Relaxed structures from a DFT study of Ag on Ta's site in Ta2O5 (C2/c)

They can include metastable forms and reference structures, such as a clean host or a free molecule. Learned potentials proposed many of the starting structures, and made any amorphous part.

A periodic cell (1 Ag, 50 O and 19 Ta atoms, charge -4), relaxed in HSE06:
70
Lattice="6.4114 -7.3006 0.0282 -7.7548 -2.4335 5.341 -5.068 -7.3006 -5.3974" pbc="T T T"
Ta -0.733 -13.444 -4.141
O -5.694 -7.109 -4.087
Ta -3.633 -10.999 -3.933
Ag -3.681 -6.17 -3.941
O -1.756 -10.089 -3.41
O -1.84 -14.942 -3.328
O 2.035 -11.658 -2.818
O -4.26 -9.447 -2.833
O -7.17 -9.973 -2.595
O -0.8 -7.576 -2.569
O -0.726 -12.45 -2.536
O -3.24 -11.771 -2.082
O 3.153 -9.337 -1.979
O -3.259 -6.999 -1.745
Ta -1.437 -10.996 -1.478
Ta -7.855 -8.49 -1.468
Ta -1.521 -6.079 -1.468
O -6.097 -12.587 -1.411
Ta 2.088 -10.91 -1.256
O 0.298 -10.201 -1.303
Ta -4.288 -8.511 -1.259
O -6.078 -7.826 -1.326
O 0.32 -5.429 -1.29
Ta -4.381 -13.488 -1.222
Ta 2.084 -6.054 -1.24
O -8.807 -11.879 -0.78
O -2.447 -14.259 -0.663
O -2.45 -9.403 -0.673
O 3.928 -6.945 -0.688
O -2.47 -4.513 -0.675
O -5.09 -14.915 -0.535
O 1.478 -7.608 -0.156
O -4.93 -10.008 -0.116
O -4.948 -5.124 -0.137
O 1.455 -2.729 -0.127
O -7.841 -14.35 0.094
O -1.436 -11.875 0.12
O -7.819 -9.466 0.08
O -1.457 -2.195 0.078
O -1.407 -7.026 0.158
O -10.207 -10.265 0.511
O 2.387 -5.201 0.643
O -3.963 -12.533 0.662
O -3.964 -7.655 0.723
O -3.932 -2.733 0.744
Ta -8.555 -10.961 1.201
Ta -2.099 -8.521 1.204
Ta -8.535 -6.083 1.232
Ta -2.155 -3.642 1.244
O -6.723 -11.641 1.273
O -6.732 -6.749 1.312
O -0.357 -4.306 1.336
Ta -4.978 -10.976 1.441
O -0.334 -9.218 1.382
Ta -4.965 -6.077 1.428
Ta 1.432 -8.468 1.468
O -3.123 -10.053 2.002
O -3.096 -5.214 1.98
O -9.315 -7.539 2.111
O 0.805 -6.929 2.439
O -5.65 -9.47 2.53
O -5.577 -4.619 2.553
O -2.131 -7.572 2.785
O -8.51 -5.041 2.751
O -4.63 -6.976 3.347
O -4.619 -2.086 3.354
Ta -2.776 -10.9 3.935
Ta -2.736 -6.09 3.933
O -0.99 -10.255 4.014
Ta -5.632 -3.636 4.154

A periodic cell (1 Ag, 50 O and 19 Ta atoms, charge -2), relaxed in HSE06:
70
Lattice="6.4114 -7.3006 0.0282 -7.7548 -2.4335 5.341 -5.068 -7.3006 -5.3974" pbc="T T T"
Ta -0.73 -13.457 -4.138
O -5.643 -7.052 -4.074
Ta -3.629 -11.001 -3.955
Ag -3.52 -6.137 -3.882
O -1.789 -10.075 -3.401
O -1.854 -14.952 -3.345
O 2.14 -11.878 -2.847
O -4.288 -9.482 -2.827
O -7.179 -9.975 -2.614
O -0.779 -7.558 -2.577
O -0.751 -12.445 -2.549
O -3.282 -11.854 -2.028
O 3.152 -9.384 -2.011
O -3.269 -6.946 -2.021
Ta -1.436 -10.989 -1.495
Ta -7.851 -8.494 -1.472
Ta -1.413 -6.032 -1.463
O -6.076 -12.682 -1.355
O 0.345 -10.252 -1.392
Ta 2.118 -10.944 -1.303
Ta -4.281 -8.504 -1.294
O -6.071 -7.835 -1.348
O 0.362 -5.381 -1.281
Ta -4.331 -13.48 -1.194
Ta 2.13 -6.06 -1.243
O -2.411 -14.245 -0.663
O -8.849 -11.849 -0.726
O -2.457 -9.382 -0.711
O 3.927 -6.954 -0.687
O -2.453 -4.525 -0.693
O -4.958 -14.926 -0.202
O -4.936 -5.112 -0.16
O -4.942 -9.987 -0.145
O 1.459 -7.581 -0.131
O 1.442 -2.704 -0.112
O -7.853 -14.359 0.081
O -1.408 -11.832 0.119
O -7.844 -9.472 0.076
O -1.448 -7.032 0.102
O -1.461 -2.187 0.077
O -10.301 -10.139 0.58
O -3.947 -7.616 0.642
O -3.956 -2.768 0.65
O -3.933 -12.503 0.675
O 2.39 -5.198 0.652
Ta -8.541 -10.956 1.208
Ta -2.104 -8.521 1.203
Ta -8.479 -6.045 1.221
Ta -2.13 -3.647 1.232
O -6.735 -11.634 1.291
O -0.34 -9.213 1.34
O -6.696 -6.735 1.298
O -0.356 -4.335 1.337
Ta -4.967 -10.952 1.408
Ta 1.445 -8.513 1.443
Ta -4.937 -6.061 1.407
O -3.14 -10.037 1.988
O -3.105 -5.193 1.993
O -9.242 -7.507 2.111
O -5.644 -9.473 2.535
O 0.755 -7.048 2.57
O -5.593 -4.601 2.558
O -2.125 -7.549 2.769
O -8.471 -5.012 2.75
O -4.614 -6.969 3.332
O -4.614 -2.106 3.347
Ta -2.766 -10.908 3.924
Ta -2.768 -6.083 3.939
O -0.995 -10.215 4.022
Ta -5.649 -3.62 4.131

A periodic cell (1 Ag, 50 O and 19 Ta atoms, net moment 2 μB), relaxed in HSE06:
70
Lattice="6.4114 -7.3006 0.0282 -7.7548 -2.4335 5.341 -5.068 -7.3006 -5.3974" pbc="T T T"
Ta -0.677 -13.423 -4.121
O -5.367 -6.81 -4.069
Ta -3.605 -10.938 -4.001
Ag -3.54 -6.08 -3.826
O -1.762 -14.936 -3.376
O -1.781 -10.061 -3.377
O 2.089 -11.895 -2.821
O -4.269 -9.46 -2.831
O -0.774 -12.409 -2.578
O -7.2 -10.001 -2.587
O -0.802 -7.555 -2.562
O -3.273 -11.782 -2.051
O 3.128 -9.406 -1.995
O -3.263 -6.978 -1.831
Ta -1.407 -10.913 -1.464
Ta -7.845 -8.509 -1.491
O -6.084 -7.816 -1.363
Ta -1.448 -6.099 -1.39
Ta -4.247 -13.268 -1.337
O -6.064 -12.731 -1.348
O 0.36 -10.244 -1.324
Ta -4.3 -8.522 -1.262
O 0.34 -5.393 -1.333
Ta 2.131 -10.964 -1.239
Ta 2.114 -6.061 -1.221
O -2.567 -14.304 -0.688
O -8.869 -11.821 -0.72
O -2.443 -9.402 -0.678
O -2.446 -4.524 -0.678
O 3.969 -6.959 -0.65
O -5.001 -15.024 -0.417
O 1.442 -2.686 -0.155
O -4.954 -10.015 -0.135
O 1.469 -7.566 -0.127
O -4.952 -5.139 -0.137
O -7.842 -14.336 0.094
O -1.493 -11.929 0.076
O -7.86 -9.448 0.082
O -1.457 -2.175 0.118
O -1.427 -7.034 0.172
O -4.005 -12.549 0.643
O -10.362 -10.092 0.593
O -3.952 -2.777 0.649
O -3.962 -7.655 0.706
O 2.462 -5.181 0.679
Ta -8.559 -10.922 1.204
Ta -8.553 -6.088 1.196
Ta -2.111 -3.676 1.248
O -6.771 -11.627 1.312
Ta -2.132 -8.545 1.268
O -6.769 -6.771 1.297
Ta -4.998 -10.969 1.428
O -0.33 -9.203 1.352
Ta 1.443 -8.52 1.438
Ta -4.986 -6.099 1.425
O -0.326 -4.329 1.354
O -3.134 -10.091 1.995
O -9.541 -7.65 1.986
O -3.117 -5.206 1.995
O 0.81 -6.99 2.531
O -5.615 -4.608 2.549
O -5.62 -9.476 2.558
O -2.137 -7.568 2.815
O -8.558 -5.138 2.752
O -4.631 -2.08 3.319
O -4.622 -6.953 3.357
Ta -2.81 -10.944 3.933
Ta -2.809 -6.07 3.939
O -1.031 -10.263 3.979
Ta -5.667 -3.59 4.093

A periodic cell (1 Ag, 50 O and 19 Ta atoms, charge +2), relaxed in HSE06:
70
Lattice="6.4114 -7.3006 0.0282 -7.7548 -2.4335 5.341 -5.068 -7.3006 -5.3974" pbc="T T T"
Ta -1.06 -13.386 -4.408
Ta -3.643 -10.843 -3.868
Ag -3.53 -6.219 -3.933
O -1.727 -14.918 -3.398
O -1.754 -10.096 -3.391
O 1.685 -12.111 -2.991
O -4.306 -9.41 -2.842
O 0.636 -13.047 -2.735
O -7.186 -10.011 -2.651
O -0.636 -12.441 -2.636
O -0.782 -7.571 -2.575
O -3.128 -11.854 -2.073
O 3.129 -9.517 -2.092
O -3.306 -6.959 -2.061
Ta -7.872 -8.58 -1.502
Ta -1.456 -6.072 -1.479
Ta -1.523 -10.87 -1.384
O 0.355 -10.3 -1.403
O -6.095 -7.846 -1.385
Ta 2.039 -6.094 -1.395
O -6.051 -12.699 -1.346
O 0.324 -5.382 -1.333
Ta -4.352 -8.461 -1.211
Ta -4.327 -13.541 -1.146
Ta 2.101 -10.851 -1.076
O -2.407 -14.288 -0.68
O -8.851 -11.866 -0.719
O -2.448 -9.368 -0.687
O 3.972 -6.984 -0.708
O -2.493 -4.539 -0.699
O -4.973 -15.007 -0.258
O -4.925 -10.036 -0.201
O 1.507 -7.551 -0.151
O -4.941 -5.166 -0.18
O 1.474 -2.725 -0.117
O -7.768 -14.438 0.078
O -1.399 -11.873 0.112
O -7.827 -9.5 0.068
O -1.483 -7.027 0.115
O -1.489 -2.193 0.071
O -3.923 -12.559 0.622
O -10.292 -10.143 0.578
O -3.954 -7.65 0.637
O -4.009 -2.773 0.608
O 2.435 -5.214 0.655
Ta -8.491 -10.98 1.216
Ta -2.115 -8.499 1.249
Ta -8.431 -6.164 1.171
Ta -2.036 -3.705 1.207
O -6.721 -11.696 1.266
O -0.338 -9.206 1.315
O -6.668 -6.823 1.312
Ta -4.951 -11.024 1.351
Ta -4.934 -6.057 1.437
O -0.302 -4.372 1.366
Ta 1.385 -8.444 1.459
O -3.149 -10.075 1.987
O -3.091 -5.221 2.006
O -9.344 -7.501 2.103
O -5.679 -9.53 2.448
O 0.814 -6.99 2.523
O -5.602 -4.599 2.536
O -8.412 -5.08 2.716
O -2.108 -7.563 2.809
O -4.615 -7.007 3.335
O -4.62 -2.095 3.297
Ta -2.714 -11.032 3.819
Ta -2.737 -6.061 3.934
O -1.007 -10.25 4.093
Ta -5.641 -3.641 4.122

A periodic cell (50 O and 20 Ta atoms), relaxed in DD-RSH-CAM:
70
Lattice="6.4114 -7.3006 0.0282 -7.7548 -2.4335 5.341 -5.068 -7.3006 -5.3974" pbc="T T T"
Ta -0.777 -13.396 -4.129
O -5.405 -6.741 -4.056
Ta -3.621 -10.958 -3.954
Ta -3.621 -6.091 -3.954
O -1.787 -14.93 -3.369
O -1.786 -10.063 -3.369
O 2.143 -11.919 -2.779
O -4.269 -9.485 -2.807
O -0.799 -12.417 -2.59
O -7.211 -9.983 -2.618
O -0.799 -7.55 -2.59
O -3.282 -11.839 -2.028
O 3.13 -9.405 -2
O -3.282 -6.972 -2.028
Ta -7.858 -8.51 -1.472
O -6.075 -12.727 -1.369
Ta -1.447 -10.944 -1.444
O -6.075 -7.86 -1.369
Ta -1.447 -6.076 -1.444
Ta -4.291 -13.373 -1.268
O 0.336 -10.294 -1.341
Ta -4.291 -8.506 -1.268
O 0.336 -5.427 -1.341
Ta 2.12 -10.94 -1.24
Ta 2.12 -6.073 -1.24
O -2.455 -14.269 -0.685
O -8.867 -11.836 -0.714
O -2.455 -9.402 -0.685
O 3.956 -6.969 -0.657
O -2.455 -4.535 -0.685
O -4.936 -14.855 -0.127
O -4.936 -9.988 -0.127
O 1.475 -7.555 -0.099
O -4.936 -5.121 -0.127
O 1.475 -2.688 -0.099
O -7.886 -14.347 0.07
O -1.475 -11.913 0.098
O -7.886 -9.48 0.07
O -1.475 -7.046 0.098
O -1.475 -2.179 0.099
O -10.368 -10.066 0.629
O -3.956 -12.5 0.657
O -3.956 -7.633 0.657
O 2.455 -5.199 0.685
O -3.956 -2.765 0.657
Ta -8.532 -10.962 1.212
Ta -2.12 -8.529 1.24
Ta -8.532 -6.095 1.212
Ta -2.121 -3.662 1.24
O -6.748 -11.608 1.313
O -0.337 -9.175 1.341
O -6.748 -6.741 1.313
O -0.337 -4.307 1.341
Ta -4.965 -10.958 1.416
Ta 1.447 -8.525 1.444
Ta -4.965 -6.091 1.416
O -3.13 -10.063 2
O -9.541 -7.63 1.972
O -3.13 -5.196 2
O -5.612 -9.485 2.562
O 0.799 -7.052 2.59
O -5.612 -4.618 2.562
O -2.143 -7.55 2.779
O -8.554 -5.116 2.751
O -4.625 -6.972 3.341
O -4.625 -2.105 3.341
Ta -2.79 -10.944 3.926
Ta -2.79 -6.076 3.926
O -1.007 -10.294 4.028
Ta -5.634 -3.639 4.101

A periodic cell (1 Ag, 50 O and 19 Ta atoms, charge +4), relaxed in DD-RSH-CAM:
70
Lattice="6.4114 -7.3006 0.0282 -7.7548 -2.4335 5.341 -5.068 -7.3006 -5.3974" pbc="T T T"
O 1.167 -13.875 -4.476
Ta -1.057 -13.401 -4.056
Ta -3.645 -10.779 -3.943
Ag -3.424 -6.112 -3.697
O -1.788 -14.942 -3.31
O -1.756 -10.065 -3.328
O -4.253 -9.35 -2.857
O 2.148 -11.948 -2.8
O -0.767 -12.427 -2.574
O -7.197 -9.99 -2.584
O -0.796 -7.545 -2.516
O -3.268 -11.78 -2.107
O 3.151 -9.414 -2.019
O -3.286 -6.898 -1.839
Ta -4.154 -13.219 -1.367
Ta -1.354 -10.843 -1.448
Ta -7.879 -8.583 -1.439
O -6.104 -7.847 -1.383
Ta -1.303 -6.038 -1.361
O -6.024 -12.843 -1.308
O 0.413 -10.28 -1.321
Ta 2.198 -6.106 -1.294
O 0.437 -5.373 -1.276
Ta 2.19 -10.98 -1.184
Ta -4.392 -8.595 -1.151
O -8.81 -11.905 -0.668
O -2.442 -9.413 -0.684
O -2.398 -4.497 -0.651
O -2.649 -14.356 -0.639
O 4.007 -6.919 -0.646
O -4.958 -10.09 -0.161
O 1.475 -2.672 -0.159
O -4.918 -5.126 -0.106
O -6.448 -15.335 -0.025
O -1.533 -11.954 0.031
O 1.542 -7.497 -0.044
O -7.483 -14.498 0.146
O -7.829 -9.483 0.125
O -1.449 -7.038 0.149
O -1.413 -2.08 0.11
O -4.037 -12.624 0.63
O -10.31 -10.066 0.619
O -3.961 -7.646 0.62
O -3.926 -2.754 0.632
O 2.568 -5.115 0.7
Ta -2.126 -8.532 1.243
Ta -8.541 -6.061 1.171
Ta -2.04 -3.533 1.179
Ta -8.536 -10.916 1.26
O -0.348 -9.222 1.292
O -6.771 -6.772 1.272
O -6.759 -11.643 1.357
Ta 1.388 -8.552 1.442
Ta -5.037 -6.106 1.423
O -0.298 -4.268 1.367
Ta -5.005 -11.05 1.458
O -3.148 -10.075 1.99
O -3.033 -5.169 2.005
O -9.466 -7.649 2.076
O -5.62 -9.493 2.52
O -5.551 -4.624 2.549
O 0.798 -7.088 2.631
O -8.551 -5.117 2.728
O -2.132 -7.579 2.8
O -4.552 -6.966 3.337
O -4.61 -2.112 3.326
Ta -2.755 -5.932 3.696
Ta -2.76 -10.915 3.851
O -0.974 -10.286 3.938
Ta -5.626 -3.631 4.097

A periodic cell (1 Ag, 50 O and 19 Ta atoms, charge +3, net moment 1 μB), relaxed in DD-RSH-CAM:
70
Lattice="6.4114 -7.3006 0.0282 -7.7548 -2.4335 5.341 -5.068 -7.3006 -5.3974" pbc="T T T"
O 1.085 -13.715 -4.501
Ta -1.127 -13.437 -4.067
Ta -3.665 -10.766 -3.933
Ag -3.314 -6.068 -3.841
O -1.804 -14.975 -3.295
O -1.757 -10.078 -3.342
O 2.25 -11.942 -2.836
O -4.256 -9.352 -2.849
O -0.774 -12.438 -2.613
O -7.201 -10.002 -2.58
O -0.794 -7.595 -2.514
O -3.274 -11.786 -2.111
O 3.171 -9.415 -2.001
O -3.213 -7.018 -1.693
Ta -4.151 -13.224 -1.361
Ta -1.35 -10.853 -1.448
Ta -7.838 -8.582 -1.426
O -6.083 -7.837 -1.383
O -6.037 -12.86 -1.306
Ta 2.212 -11.009 -1.258
O 0.421 -10.309 -1.338
Ta -1.42 -6.148 -1.323
Ta 2.129 -6.083 -1.293
O 0.369 -5.441 -1.311
Ta -4.294 -8.467 -1.186
O -8.805 -11.898 -0.685
O -2.391 -4.507 -0.653
O -2.638 -14.365 -0.645
O -2.402 -9.423 -0.65
O 3.997 -6.909 -0.636
O 1.477 -2.668 -0.158
O -4.892 -10.045 -0.124
O -4.902 -5.153 -0.139
O -6.574 -15.167 -0.005
O -1.516 -11.976 0.008
O 1.547 -7.505 -0.026
O -7.629 -14.422 0.104
O -7.802 -9.484 0.134
O -1.407 -2.057 0.13
O -1.383 -7.032 0.263
O -4.021 -12.624 0.628
O -10.274 -10.081 0.565
O -3.926 -2.763 0.631
O -3.964 -7.676 0.742
O 2.505 -5.13 0.701
Ta -8.52 -10.937 1.249
Ta -8.539 -6.068 1.19
Ta -2.047 -3.514 1.157
O -6.747 -11.654 1.321
O -0.351 -9.254 1.328
Ta -2.131 -8.525 1.279
O -6.771 -6.778 1.264
Ta -4.989 -11.01 1.417
Ta 1.384 -8.587 1.443
Ta -5.034 -6.112 1.399
O -0.309 -4.262 1.362
O -3.139 -10.082 2.018
O -9.401 -7.661 2.049
O -3.042 -5.166 1.958
O -5.63 -9.509 2.541
O -5.55 -4.627 2.54
O 0.796 -7.105 2.65
O -8.525 -5.1 2.733
O -2.14 -7.595 2.855
O -4.604 -2.123 3.323
O -4.576 -6.95 3.351
Ta -2.781 -5.9 3.645
Ta -2.779 -10.904 3.854
O -0.987 -10.261 3.966
Ta -5.638 -3.623 4.083

A periodic cell (1 Ag, 50 O and 19 Ta atoms, charge +2, net moment 4 μB), relaxed in DD-RSH-CAM:
70
Lattice="6.4114 -7.3006 0.0282 -7.7548 -2.4335 5.341 -5.068 -7.3006 -5.3974" pbc="T T T"
O 1.007 -14.112 -4.437
Ta -1.174 -13.211 -4.135
Ta -3.709 -10.718 -3.943
Ag -3.179 -5.971 -3.901
O -1.777 -10.044 -3.374
O -1.78 -14.891 -3.345
O 2.184 -11.865 -2.833
O -4.241 -9.271 -2.833
O -0.792 -12.402 -2.566
O -7.193 -9.961 -2.577
O -0.924 -7.547 -2.549
O -3.303 -11.718 -2.099
O 3.162 -9.405 -2.024
O -3.229 -6.991 -1.737
Ta -1.349 -10.818 -1.463
Ta -7.862 -8.526 -1.475
Ta -4.125 -13.192 -1.354
Ta 2.182 -6.13 -1.359
Ta 2.18 -11.021 -1.272
O 0.406 -10.252 -1.314
O -6.082 -7.821 -1.341
Ta -1.297 -6.043 -1.335
O 0.439 -5.387 -1.265
O -5.993 -12.91 -1.22
Ta -4.395 -8.612 -1.081
O -8.813 -11.843 -0.737
O -2.434 -9.393 -0.664
O 3.941 -6.926 -0.658
O -2.404 -4.534 -0.66
O -2.607 -14.318 -0.631
O -4.949 -10.144 -0.17
O -4.864 -5.177 -0.173
O 1.455 -2.67 -0.182
O 1.514 -7.53 -0.096
O -6.265 -15.869 0.043
O -1.505 -11.91 0.003
O -7.98 -14.327 0.11
O -7.818 -9.433 0.101
O -1.461 -2.144 0.083
O -1.39 -7.029 0.213
O -10.248 -10.129 0.493
O -3.996 -12.622 0.648
O -3.95 -7.681 0.674
O 2.315 -5.132 0.747
O -3.931 -2.751 0.686
Ta -8.558 -10.908 1.186
Ta -8.438 -6.055 1.203
Ta -2.144 -3.61 1.243
O -6.763 -11.633 1.318
O -0.315 -9.212 1.343
Ta -2.088 -8.531 1.266
O -6.677 -6.725 1.279
Ta 1.441 -8.527 1.427
Ta -4.919 -6.057 1.435
O -0.346 -4.222 1.407
Ta -4.987 -11.096 1.46
O -3.165 -10.065 1.989
O -3.052 -5.204 2.027
O -9.226 -7.538 2.14
O -5.671 -9.511 2.465
O -5.54 -4.591 2.496
O 0.824 -7.054 2.645
O -8.49 -5.046 2.716
O -2.128 -7.603 2.84
O -4.597 -6.988 3.321
O -4.604 -2.074 3.326
Ta -2.776 -10.942 3.877
O -0.974 -10.316 3.944
Ta -2.75 -6.081 3.932
Ta -5.591 -3.62 4.07

A periodic cell (1 Ag, 50 O and 19 Ta atoms, charge +1, net moment 1 μB), relaxed in DD-RSH-CAM:
70
Lattice="6.4114 -7.3006 0.0282 -7.7548 -2.4335 5.341 -5.068 -7.3006 -5.3974" pbc="T T T"
Ta -0.652 -13.41 -4.128
O -5.351 -6.755 -4.078
Ta -3.59 -10.92 -4.017
Ag -3.529 -6.057 -3.838
O -1.766 -14.911 -3.361
O -1.784 -10.045 -3.367
O 2.118 -11.907 -2.809
O -4.233 -9.427 -2.819
O -0.784 -12.388 -2.598
O -7.217 -9.987 -2.593
O -0.906 -7.533 -2.563
O -3.284 -11.768 -2.088
O 3.125 -9.426 -2.002
O -3.305 -7.003 -1.639
Ta -1.376 -10.902 -1.475
Ta -7.873 -8.508 -1.502
O -6.053 -12.731 -1.359
Ta -1.341 -6.051 -1.378
Ta -4.208 -13.202 -1.343
O 0.373 -10.274 -1.3
O -6.103 -7.874 -1.334
O 0.401 -5.387 -1.311
Ta 2.147 -11.01 -1.224
Ta -4.382 -8.683 -1.171
Ta 2.189 -6.073 -1.21
O -5.282 -15.065 -0.674
O -2.611 -14.312 -0.668
O -8.876 -11.825 -0.71
O -2.452 -9.44 -0.653
O -2.44 -4.542 -0.671
O 3.975 -6.963 -0.647
O 1.448 -2.666 -0.156
O -4.975 -10.129 -0.115
O 1.484 -7.536 -0.098
O -4.938 -5.15 -0.131
O -1.539 -11.957 0.04
O -7.84 -14.344 0.051
O -7.882 -9.447 0.075
O -1.421 -7.032 0.15
O -1.474 -2.183 0.088
O -4.052 -12.61 0.641
O -10.375 -10.049 0.565
O -3.949 -2.765 0.647
O -3.97 -7.662 0.661
O 2.474 -5.149 0.663
Ta -8.601 -10.89 1.186
Ta -2.12 -8.544 1.247
Ta -8.555 -6.094 1.184
Ta -2.111 -3.654 1.247
O -0.323 -9.171 1.345
O -6.769 -6.75 1.297
O -6.81 -11.595 1.351
Ta 1.458 -8.519 1.434
Ta -4.989 -6.101 1.435
O -0.318 -4.271 1.355
Ta -5.036 -11.027 1.519
O -3.146 -10.078 2.003
O -9.54 -7.654 2.015
O -3.111 -5.192 1.997
O -5.603 -4.613 2.537
O -5.62 -9.493 2.572
O 0.803 -7.032 2.605
O -8.579 -5.131 2.727
O -2.142 -7.551 2.784
O -4.609 -6.963 3.324
O -4.635 -2.086 3.319
Ta -2.781 -10.949 3.912
Ta -2.786 -6.054 3.91
O -1.018 -10.29 3.962
Ta -5.651 -3.611 4.08

A periodic cell (1 Ag, 50 O and 19 Ta atoms), relaxed in DD-RSH-CAM:
70
Lattice="6.4114 -7.3006 0.0282 -7.7548 -2.4335 5.341 -5.068 -7.3006 -5.3974" pbc="T T T"
Ta -0.669 -13.412 -4.133
O -5.328 -6.785 -4.067
Ta -3.616 -10.983 -3.955
Ag -3.518 -6.045 -3.831
O -1.762 -14.927 -3.38
O -1.788 -10.064 -3.363
O 2.102 -11.884 -2.845
O -4.269 -9.502 -2.798
O -0.777 -12.42 -2.597
O -7.207 -9.989 -2.628
O -0.818 -7.539 -2.587
O -3.279 -11.865 -2.019
O 3.12 -9.408 -2.006
O -3.301 -6.927 -2.006
Ta -1.467 -10.953 -1.481
Ta -7.866 -8.514 -1.482
O -6.084 -12.72 -1.367
O 0.334 -10.309 -1.359
O -6.084 -7.862 -1.377
Ta -1.432 -6.071 -1.428
Ta -4.31 -8.523 -1.272
O 0.346 -5.421 -1.336
Ta -4.322 -13.427 -1.201
Ta 2.111 -10.95 -1.236
Ta 2.138 -6.067 -1.218
O -2.446 -14.273 -0.671
O -8.874 -11.83 -0.704
O -2.457 -9.4 -0.693
O -2.457 -4.536 -0.697
O 3.969 -6.967 -0.65
O -5.002 -14.933 -0.179
O -4.947 -9.983 -0.121
O 1.476 -7.55 -0.097
O -4.942 -5.123 -0.131
O 1.472 -2.684 -0.087
O -7.878 -14.345 0.069
O -1.47 -11.891 0.107
O -7.876 -9.476 0.065
O -1.471 -7.045 0.099
O -1.475 -2.181 0.094
O -10.369 -10.063 0.614
O -3.956 -7.624 0.648
O -3.965 -2.773 0.62
O -3.973 -12.51 0.657
O 2.469 -5.196 0.682
Ta -8.556 -10.936 1.207
Ta -2.126 -8.537 1.24
Ta -8.511 -6.058 1.17
Ta -2.116 -3.661 1.234
O -6.764 -11.595 1.316
O -0.333 -9.162 1.336
O -6.747 -6.74 1.311
O -0.339 -4.319 1.328
Ta -4.989 -10.956 1.427
Ta -4.963 -6.083 1.426
Ta 1.45 -8.505 1.455
O -3.132 -10.068 1.994
O -9.536 -7.635 1.967
O -3.131 -5.191 1.999
O -5.604 -9.484 2.575
O 0.801 -7.064 2.612
O -5.61 -4.617 2.576
O -8.567 -5.133 2.745
O -2.152 -7.541 2.767
O -4.624 -6.968 3.338
O -4.617 -2.111 3.324
Ta -2.802 -10.955 3.916
Ta -2.794 -6.065 3.927
O -1.026 -10.296 3.989
Ta -5.665 -3.615 4.119

A periodic cell (1 Ag, 50 O and 19 Ta atoms, charge -1, net moment 1 μB), relaxed in DD-RSH-CAM:
70
Lattice="6.4114 -7.3006 0.0282 -7.7548 -2.4335 5.341 -5.068 -7.3006 -5.3974" pbc="T T T"
Ta -0.711 -13.423 -4.14
O -5.474 -6.88 -4.073
Ta -3.618 -10.988 -3.954
Ag -3.512 -6.097 -3.852
O -1.79 -14.934 -3.368
O -1.786 -10.065 -3.379
O 2.124 -11.88 -2.826
O -4.27 -9.494 -2.806
O -0.776 -12.422 -2.589
O -7.195 -9.977 -2.633
O -0.798 -7.544 -2.597
O -3.277 -11.861 -2.029
O 3.141 -9.397 -2.014
O -3.283 -6.943 -2.025
Ta -1.455 -10.971 -1.483
Ta -7.857 -8.512 -1.479
Ta -1.418 -6.046 -1.461
O -6.075 -12.72 -1.363
O 0.337 -10.294 -1.37
O -6.074 -7.862 -1.368
Ta 2.117 -10.946 -1.269
Ta -4.292 -8.516 -1.279
O 0.361 -5.414 -1.317
Ta -4.318 -13.463 -1.194
Ta 2.144 -6.068 -1.229
O -2.423 -14.268 -0.662
O -8.852 -11.848 -0.716
O -2.455 -9.394 -0.701
O 3.956 -6.964 -0.665
O -2.447 -4.53 -0.693
O -4.968 -14.925 -0.177
O -4.933 -9.981 -0.126
O 1.479 -7.558 -0.107
O -4.927 -5.11 -0.135
O 1.466 -2.694 -0.096
O -7.874 -14.356 0.063
O -1.446 -11.876 0.102
O -7.854 -9.483 0.059
O -1.467 -7.04 0.078
O -1.468 -2.175 0.08
O -10.319 -10.109 0.582
O -3.948 -7.614 0.637
O -3.955 -2.76 0.634
O -3.948 -12.506 0.661
O 2.433 -5.19 0.661
Ta -8.549 -10.948 1.202
Ta -2.113 -8.521 1.213
Ta -8.493 -6.059 1.206
Ta -2.124 -3.649 1.223
O -6.743 -11.601 1.301
O -0.331 -9.166 1.334
O -6.714 -6.725 1.308
O -0.345 -4.309 1.326
Ta -4.969 -10.953 1.419
Ta -4.941 -6.068 1.42
Ta 1.456 -8.506 1.451
O -3.127 -10.047 1.99
O -9.381 -7.561 2.039
O -3.109 -5.186 1.997
O -5.61 -9.483 2.562
O 0.8 -7.059 2.597
O -5.587 -4.614 2.575
O -8.515 -5.069 2.743
O -2.137 -7.539 2.756
O -4.614 -6.976 3.329
O -4.61 -2.111 3.33
Ta -2.782 -10.934 3.911
Ta -2.78 -6.075 3.924
O -1.004 -10.272 4.003
Ta -5.645 -3.624 4.13

A periodic cell (1 Ag, 50 O and 19 Ta atoms, charge -2, net moment 2 μB), relaxed in DD-RSH-CAM:
70
Lattice="6.4114 -7.3006 0.0282 -7.7548 -2.4335 5.341 -5.068 -7.3006 -5.3974" pbc="T T T"
Ta -0.703 -13.428 -4.141
O -5.485 -6.864 -4.078
Ta -3.624 -10.989 -3.941
Ag -3.564 -6.093 -3.873
O -1.787 -14.937 -3.364
O -1.782 -10.07 -3.38
O 2.071 -11.824 -2.782
O -4.266 -9.479 -2.809
O -0.776 -12.423 -2.583
O -7.198 -9.979 -2.622
O -0.813 -7.55 -2.598
O -3.269 -11.824 -2.048
O 3.133 -9.382 -1.999
O -3.273 -6.981 -1.893
Ta -1.467 -10.983 -1.474
Ta -7.86 -8.506 -1.476
Ta -1.477 -6.072 -1.45
O -6.096 -12.673 -1.399
O -6.078 -7.858 -1.357
Ta 2.091 -10.932 -1.252
O 0.308 -10.271 -1.33
Ta -4.287 -8.507 -1.27
O 0.331 -5.441 -1.324
Ta -4.355 -13.47 -1.214
Ta 2.115 -6.068 -1.225
O -2.43 -14.266 -0.672
O -8.84 -11.862 -0.738
O -2.456 -9.406 -0.676
O 3.95 -6.965 -0.665
O -2.459 -4.528 -0.679
O -4.994 -14.881 -0.298
O -4.933 -9.982 -0.11
O 1.481 -7.578 -0.119
O -4.942 -5.111 -0.113
O 1.463 -2.71 -0.1
O -7.877 -14.349 0.067
O -1.465 -11.897 0.106
O -7.847 -9.479 0.06
O -1.452 -7.039 0.113
O -1.473 -2.181 0.084
O -10.282 -10.171 0.548
O -3.962 -12.506 0.654
O -3.959 -7.631 0.682
O 2.423 -5.195 0.66
O -3.95 -2.752 0.675
Ta -8.57 -10.949 1.196
Ta -2.12 -8.526 1.222
Ta -8.531 -6.084 1.21
Ta -2.139 -3.651 1.232
O -6.747 -11.604 1.295
O -6.741 -6.733 1.317
O -0.351 -4.301 1.33
Ta -4.982 -10.963 1.425
O -0.335 -9.171 1.354
Ta -4.964 -6.077 1.432
Ta 1.448 -8.495 1.462
O -3.126 -10.056 2.002
O -9.438 -7.58 2.031
O -3.114 -5.197 1.993
O 0.814 -7.007 2.532
O -5.618 -9.482 2.563
O -5.585 -4.627 2.583
O -8.541 -5.085 2.744
O -2.14 -7.552 2.769
O -4.628 -6.983 3.338
O -4.62 -2.101 3.333
Ta -2.793 -10.935 3.918
Ta -2.78 -6.078 3.923
O -1.008 -10.289 4.005
Ta -5.645 -3.627 4.148
